Relaxed surfaces of CdZn2BeP8 (C2)

Miller indices refer to the conventional cell with roughly a = 7.1 Å, b = 7.1 Å, c = 18.5 Å, beta = 90.2°. A slab's termination, or an adsorbate's site, needn't be the most stable one. Unless it was free, the lattice is the bulk crystal's, which may come from another functional.

A (20-1) slab (6 Be, 6 Cd, 48 P and 12 Zn atoms), relaxed in r2SCAN+rVV10:
72
Lattice="7.105 0 0 -3.5525 18.8648 0 0 0 24.6102" pbc="T T F"
P 3.002 8.813 7.645
P 3.552 15.512 7.591
P 1.866 12.037 7.714
P -1.75 14.346 7.762
P -0.044 15.439 7.763
P 3.775 1.258 8.063
Be 0.908 8.916 8.115
P 0.213 10.831 8.496
P 3.412 10.834 8.614
Zn 1.816 14.217 8.6
Cd 5.97 0.308 8.71
Zn -1.698 12.126 8.692
Cd -0.592 17.804 8.817
P -3.161 17.187 8.939
Zn 5.3 5.805 9.17
P 0.042 7.241 9.16
P 3.553 7.346 9.208
Zn 1.776 3.864 9.657
P 3.563 2.437 9.904
P 1.792 6.151 9.851
P -0.101 2.539 9.967
P 5.263 3.804 10.337
Be 0.69 10.333 10.561
P 2.948 10.253 10.679
Be 4.259 8.543 10.873
P -0.588 8.586 10.864
P 1.752 15.132 10.861
P -1.746 12.938 11.035
P 3.5 16.411 10.958
P -0.002 16.464 11.059
Zn -1.811 15.172 11.842
P 0.327 1.638 11.944
P 0.007 11.883 11.885
P 3.645 11.934 11.933
Cd 2.859 1.224 12.045
Zn 1.806 6.167 12.249
Zn 1.805 13.346 12.361
Cd 2.859 18.288 12.566
P 0.009 7.629 12.725
P 3.647 7.579 12.677
P 0.328 17.874 12.667
Zn 5.294 4.34 12.768
P -0.002 3.048 13.552
P 5.361 6.575 13.575
P 3.5 3.101 13.653
P 1.752 4.38 13.748
P -0.59 10.926 13.746
Be 4.258 10.971 13.737
P 2.95 9.26 13.931
Be 0.69 9.18 14.049
P -1.84 15.709 14.274
P -0.1 16.974 14.644
P 3.564 17.075 14.706
P 1.791 13.361 14.759
Zn 1.777 15.648 14.953
P 3.551 12.167 15.402
P 0.041 12.27 15.449
Zn -1.806 13.707 15.441
P 3.945 2.326 15.672
Cd 6.513 1.708 15.793
Cd 2.418 0.34 15.9
Zn 5.408 7.387 15.918
Zn 1.815 5.296 16.01
P 3.412 8.678 15.996
P 0.213 8.682 16.113
Be 0.908 10.597 16.494
P -3.33 18.255 16.547
P -0.044 4.073 16.848
P 5.355 5.167 16.849
P 1.866 7.476 16.895
P 3.551 4.002 17.018
P 3.002 10.7 16.966

A (101) slab (8 Be, 8 Cd, 64 P and 16 Zn atoms), relaxed in r2SCAN+rVV10:
96
Lattice="7.105 0 0 0 19.8922 0 0 0 26.1772" pbc="T T F"
P 3.682 5.055 6.87
P 7.027 5.002 7.11
P 3.748 0.646 7.19
P 0.026 14.436 7.443
P 5.37 15.634 7.533
Zn 1.848 6.145 7.667
P 3.713 14.487 7.807
P 2.967 11.037 7.949
P 1.639 17.868 7.895
Cd 6.019 1.235 8.026
Cd 2.962 2.888 8.144
P 5.261 5.797 8.117
P 0.385 3.256 8.352
Zn 5.348 8.057 8.38
Be 0.906 11.124 8.351
Be 4.277 12.601 8.62
P 6.559 12.659 8.585
Zn 1.78 15.632 8.552
P 3.371 18.973 8.627
P 7.078 18.88 8.857
P 0.114 9.259 9.04
Zn 5.185 17.514 9.009
P 1.834 7.943 9.111
P 3.536 9.318 9.104
Zn 5.306 5.183 10.445
P 0.01 3.681 10.451
P 3.494 3.675 10.607
P 3.58 13.136 10.648
P 1.802 14.453 10.65
P 0.088 13.125 10.698
P 0.302 19.293 10.96
Cd 2.821 19.66 11.07
Zn 1.838 6.92 11.23
Be 4.279 9.736 11.15
P 6.576 9.746 11.153
P 5.24 16.558 11.265
P 1.739 4.614 11.46
Cd 6.4 1.57 11.705
Zn 5.37 14.255 11.712
P 3.882 1.921 11.848
Be 0.718 11.389 11.847
P 3.027 11.377 11.838
P 7.003 17.487 12.127
P 5.387 6.635 12.295
P 0.036 7.983 12.322
P 3.672 7.978 12.264
P 3.495 17.494 12.259
Zn 1.697 15.973 12.424
Zn 1.697 3.919 13.753
P 3.495 2.399 13.918
P 0.036 11.91 13.856
P 3.672 11.914 13.913
P 5.387 13.257 13.882
P 7.003 2.406 14.05
Be 0.718 8.503 14.33
P 3.027 8.515 14.34
P 3.882 17.971 14.33
Zn 5.37 5.637 14.465
Cd 6.4 18.322 14.472
P 1.739 15.278 14.718
P 5.24 3.335 14.912
Zn 1.838 12.972 14.947
P 6.576 10.146 15.024
Be 4.279 10.157 15.027
Cd 2.821 0.232 15.107
P 0.302 0.599 15.217
P 1.802 5.439 15.527
P 0.088 6.767 15.479
P 3.58 6.756 15.529
P 3.494 16.217 15.57
Zn 5.306 14.709 15.733
P 0.01 16.211 15.726
P 0.114 10.633 17.137
P 3.536 10.574 17.073
P 1.834 11.95 17.066
Zn 5.185 2.378 17.168
P 7.078 1.012 17.32
P 3.371 0.919 17.55
Zn 1.78 4.26 17.625
P 6.559 7.233 17.592
Be 4.277 7.291 17.558
Be 0.906 8.768 17.826
Zn 5.348 11.835 17.797
P 0.385 16.636 17.825
Cd 2.962 17.004 18.033
P 5.261 14.095 18.06
P 2.967 8.855 18.228
Cd 6.019 18.657 18.151
P 1.639 2.024 18.283
P 3.713 5.405 18.37
Zn 1.848 13.747 18.51
P 5.37 4.258 18.644
P 0.026 5.456 18.734
P 3.748 19.246 18.987
P 7.027 14.89 19.067
P 3.682 14.837 19.307

A (10-1) slab (8 Be, 8 Cd, 64 P and 16 Zn atoms), relaxed in r2SCAN+rVV10:
96
Lattice="7.105 0 0 0 19.8215 0 0 0 26.5798" pbc="T T F"
P 3.739 3.266 7.213
P 0.139 9.274 7.241
P 3.654 9.2 7.6
P 7.079 18.557 7.562
P 3.518 18.589 7.658
Zn 5.488 7.888 7.768
P 1.821 17.529 7.946
Cd 5.913 2.438 8.038
P 1.807 8.36 8.315
P 5.379 15.147 8.265
Cd 2.878 1.198 8.399
Zn 1.777 6.085 8.443
Be 4.337 10.95 8.519
P 6.577 10.931 8.585
P 2.96 12.533 8.636
P 0.342 0.577 8.656
Be 0.835 12.534 8.784
Zn 5.3 17.455 8.75
P 3.567 4.698 8.855
P 7.055 4.729 8.952
P 5.317 6.013 9.008
P 7.078 14.373 9.411
P 3.712 14.381 9.451
Zn 1.828 15.783 9.472
Zn 1.729 8.949 10.608
P 3.548 10.482 10.617
P 7.055 10.482 10.688
P 7.027 0.115 10.769
P 3.529 0.202 10.81
P 5.277 18.657 10.872
P 0.362 4.326 11.081
Zn 5.263 7.143 11.134
Cd 2.887 3.976 11.214
P 5.285 9.47 11.521
Be 4.276 13.945 11.503
P 6.56 13.933 11.494
P 1.819 16.642 11.692
Be 0.684 12.189 11.931
P 3.006 12.216 11.939
Zn 1.731 18.968 11.925
Cd 6.398 2.255 12.019
P 3.885 1.872 12.137
P 7.069 6.1 12.249
P 3.479 6.194 12.369
P 1.716 7.453 12.398
P 3.582 15.679 12.611
P 0.09 15.743 12.657
Zn 5.357 17.254 12.752
Zn 5.357 10.072 13.828
P 0.09 11.583 13.923
P 3.582 11.647 13.969
P 1.716 0.051 14.181
P 3.479 1.311 14.211
P 7.069 1.404 14.331
P 3.885 5.632 14.443
Cd 6.398 5.25 14.56
Be 0.684 15.137 14.648
P 3.006 15.11 14.641
Zn 1.731 8.358 14.655
P 1.819 10.684 14.887
Be 4.276 13.381 15.077
P 6.56 13.393 15.086
P 5.285 17.856 15.058
Zn 5.263 0.361 15.446
Cd 2.887 3.528 15.366
P 0.362 3.178 15.499
P 5.277 8.669 15.708
P 3.529 7.302 15.77
P 7.027 7.389 15.811
P 7.055 16.843 15.891
P 3.548 16.844 15.963
Zn 1.729 18.377 15.972
Zn 1.828 11.543 17.108
P 3.712 12.945 17.129
P 7.078 12.953 17.169
P 5.317 1.492 17.572
P 7.055 2.775 17.628
P 3.567 2.806 17.725
Zn 5.3 9.871 17.829
Be 0.835 14.792 17.796
P 0.342 6.927 17.923
P 2.96 14.793 17.944
P 6.577 16.395 17.995
Zn 1.777 1.419 18.137
Be 4.337 16.376 18.06
Cd 2.878 6.307 18.181
P 5.379 12.179 18.315
P 1.807 18.966 18.265
Cd 5.913 5.066 18.541
P 1.821 9.797 18.634
Zn 5.488 19.438 18.812
P 3.518 8.736 18.922
P 7.079 8.769 19.018
P 3.654 18.126 18.98
P 0.139 18.052 19.338
P 3.739 4.238 19.367

A (001) slab (4 Be, 4 Cd, 32 P and 8 Zn atoms), relaxed in r2SCAN+rVV10 with the first 28 atoms held:
48
Lattice="5.0191 0 0 -0.0098 5.0191 0 0 0 49.656" pbc="T T F"
P 1.633 0.877 14.673
Be 3.26 4.259 14.658
P 4.206 3.454 16.435
Be 0.827 1.821 16.451
P 0.018 0.158 17.647
P 2.552 2.604 17.616
P 3.444 1.005 18.856
Zn 1.761 4.352 19.006
Zn 4.342 1.762 20.874
P 1.009 3.454 21.027
P 0.08 5 22.226
P 2.608 2.56 22.258
P 3.592 4.038 23.463
Cd 1.829 0.786 23.919
Cd 4.227 3.188 25.737
P 0.979 1.42 26.193
P 2.454 2.406 27.398
P 0.009 4.929 27.43
P 1.557 4.004 28.629
Zn 3.256 0.674 28.783
Zn 0.661 3.25 30.65
P 4.011 1.573 30.8
P 2.41 2.462 32.04
P 4.852 5.001 32.009
P 1.563 0.807 33.221
Be 3.19 4.189 33.205
Be 0.757 1.75 34.998
P 4.136 3.384 34.983
P 1.248 1.326 7.45
Cd 4.461 3.056 7.567
P 0.139 0.059 8.865
P 2.455 2.424 8.862
P 1.62 4.073 10.076
Zn 3.334 0.731 10.234
Zn 0.728 3.323 12.1
P 4.084 1.641 12.249
P 4.932 0.052 13.463
P 2.48 2.53 13.488
P 4.967 0.087 36.194
P 2.485 2.534 36.168
P 3.377 0.932 37.407
Zn 1.687 4.284 37.556
Zn 4.285 1.683 39.422
P 0.939 3.392 39.58
P 2.59 2.559 40.794
P 4.951 4.88 40.791
Cd 1.962 0.552 42.089
P 3.686 3.768 42.206
